Relaxed crystal structures

Lu7Ir2Te2 (Imm2), relaxed in r2SCAN:
{"group": "Imm2", "cell": {"a": 3.887, "b": 15.216, "c": 9.287}, "sites": [["Lu", "2a", 0, 0, 0], ["Lu", "4d", 0, 0.1329, 0.4166], ["Lu", "4d", 0, 0.3134, 0.6317], ["Lu", "4d", 0, 0.3552, 0.2718], ["Ir", "4d", 0, 0.2363, 0.9312], ["Te", "2a", 0, 0, 0.6605], ["Te", "2b", 0, 0.5, 0.7641]]}

Pd7As2Te2 (Imm2), relaxed in r2SCAN:
{"group": "Imm2", "cell": {"a": 3.926, "b": 13.256, "c": 7.446}, "sites": [["Pd", "2a", 0, 0, 0], ["Pd", "4d", 0, 0.1371, 0.3603], ["Pd", "4d", 0, 0.3283, 0.54], ["Pd", "4d", 0, 0.3318, 0.1462], ["As", "4d", 0, 0.2309, 0.8474], ["Te", "2a", 0, 0, 0.6405], ["Te", "2b", 0, 0.5, 0.7331]]}

Sc7Os2Te2 (Imm2), relaxed in r2SCAN:
{"group": "Imm2", "cell": {"a": 3.817, "b": 14.7, "c": 8.657}, "sites": [["Sc", "2a", 0, 0, 0], ["Sc", "4d", 0, 0.1372, 0.413], ["Sc", "4d", 0, 0.3142, 0.6344], ["Sc", "4d", 0, 0.3476, 0.2588], ["Os", "4d", 0, 0.2341, 0.9405], ["Te", "2a", 0, 0, 0.663], ["Te", "2b", 0, 0.5, 0.7615]]}

Zr7Mn2Te2 (Imm2), relaxed in r2SCAN:
{"group": "Imm2", "cell": {"a": 3.739, "b": 14.585, "c": 8.813}, "sites": [["Zr", "2a", 0, 0, 0], ["Zr", "4d", 0, 0.1331, 0.4113], ["Zr", "4d", 0, 0.3177, 0.6245], ["Zr", "4d", 0, 0.3494, 0.2536], ["Mn", "4d", 0, 0.2365, 0.9332], ["Te", "2a", 0, 0, 0.6654], ["Te", "2b", 0, 0.5, 0.7652]]}

Zr7Zn2Te2 (Imm2), no spin, relaxed in r2SCAN:
{"group": "Imm2", "cell": {"a": 3.91, "b": 14.227, "c": 8.748}, "sites": [["Zr", "2a", 0, 0, 0], ["Zr", "4d", 0, 0.1324, 0.4018], ["Zr", "4d", 0, 0.3184, 0.6117], ["Zr", "4d", 0, 0.3462, 0.2355], ["Zn", "4d", 0, 0.234, 0.9172], ["Te", "2a", 0, 0, 0.662], ["Te", "2b", 0, 0.5, 0.7618]]}

Zr7Be2Te2 (Imm2), relaxed in r2SCAN:
{"group": "Imm2", "cell": {"a": 3.784, "b": 14.188, "c": 8.663}, "sites": [["Zr", "2a", 0, 0, 0], ["Zr", "4d", 0, 0.1374, 0.4059], ["Zr", "4d", 0, 0.3168, 0.6104], ["Zr", "4d", 0, 0.3417, 0.2468], ["Be", "4d", 0, 0.2377, 0.9197], ["Te", "2a", 0, 0, 0.6635], ["Te", "2b", 0, 0.5, 0.7652]]}

Zr7Zn2Te2 (Imm2), relaxed in r2SCAN:
{"group": "Imm2", "cell": {"a": 3.886, "b": 14.301, "c": 8.749}, "sites": [["Zr", "2a", 0, 0, 0], ["Zr", "4d", 0, 0.1303, 0.4036], ["Zr", "4d", 0, 0.319, 0.6118], ["Zr", "4d", 0, 0.3469, 0.235], ["Zn", "4d", 0, 0.2355, 0.9171], ["Te", "2a", 0, 0, 0.6634], ["Te", "2b", 0, 0.5, 0.7617]]}

Zr7Cu2Te2 (Imm2), relaxed in r2SCAN:
{"group": "Imm2", "cell": {"a": 3.802, "b": 14.217, "c": 8.813}, "sites": [["Zr", "2a", 0, 0, 0], ["Zr", "4d", 0, 0.1338, 0.4086], ["Zr", "4d", 0, 0.3155, 0.6184], ["Zr", "4d", 0, 0.3473, 0.2508], ["Cu", "4d", 0, 0.2346, 0.926], ["Te", "2a", 0, 0, 0.6648], ["Te", "2b", 0, 0.5, 0.7624]]}

Sc7Os2Te2 (Imm2), no spin, relaxed in r2SCAN:
{"group": "Imm2", "cell": {"a": 3.815, "b": 14.608, "c": 8.685}, "sites": [["Sc", "2a", 0, 0, 0], ["Sc", "4d", 0, 0.1363, 0.4149], ["Sc", "4d", 0, 0.314, 0.6351], ["Sc", "4d", 0, 0.3499, 0.2621], ["Os", "4d", 0, 0.2334, 0.9408], ["Te", "2a", 0, 0, 0.6631], ["Te", "2b", 0, 0.5, 0.7615]]}

Zr7Be2Te2 (C2/m), no spin, relaxed in r2SCAN:
{"group": "C2/m", "cell": {"a": 19.902, "b": 3.827, "c": 7.14, "beta": 123.77}, "sites": [["Zr", "2a", 0, 0, 0], ["Zr", "4i", 0.5701, 0, 0.764], ["Zr", "4i", 0.6266, 0, 0.3913], ["Zr", "4i", 0.2092, 0, 0.8006], ["Be", "4i", 0.0465, 0, 0.4564], ["Te", "4i", 0.1734, 0, 0.1588]]}

Zr7Cu2Te2 (C2/m), no spin, relaxed in r2SCAN:
{"group": "C2/m", "cell": {"a": 19.677, "b": 3.905, "c": 7.37, "beta": 125.81}, "sites": [["Zr", "2a", 0, 0, 0], ["Zr", "4i", 0.5697, 0, 0.7763], ["Zr", "4i", 0.6417, 0, 0.3964], ["Zr", "4i", 0.2076, 0, 0.8024], ["Cu", "4i", 0.0479, 0, 0.4412], ["Te", "4i", 0.1753, 0, 0.1553]]}

Zr7Zn2Te2 (C2/m), relaxed in r2SCAN:
{"group": "C2/m", "cell": {"a": 19.948, "b": 3.812, "c": 7.418, "beta": 123.62}, "sites": [["Zr", "2a", 0, 0, 0], ["Zr", "4i", 0.5728, 0, 0.7793], ["Zr", "4i", 0.6501, 0, 0.4073], ["Zr", "4i", 0.2116, 0, 0.8085], ["Zn", "4i", 0.0531, 0, 0.4486], ["Te", "4i", 0.1714, 0, 0.143]]}
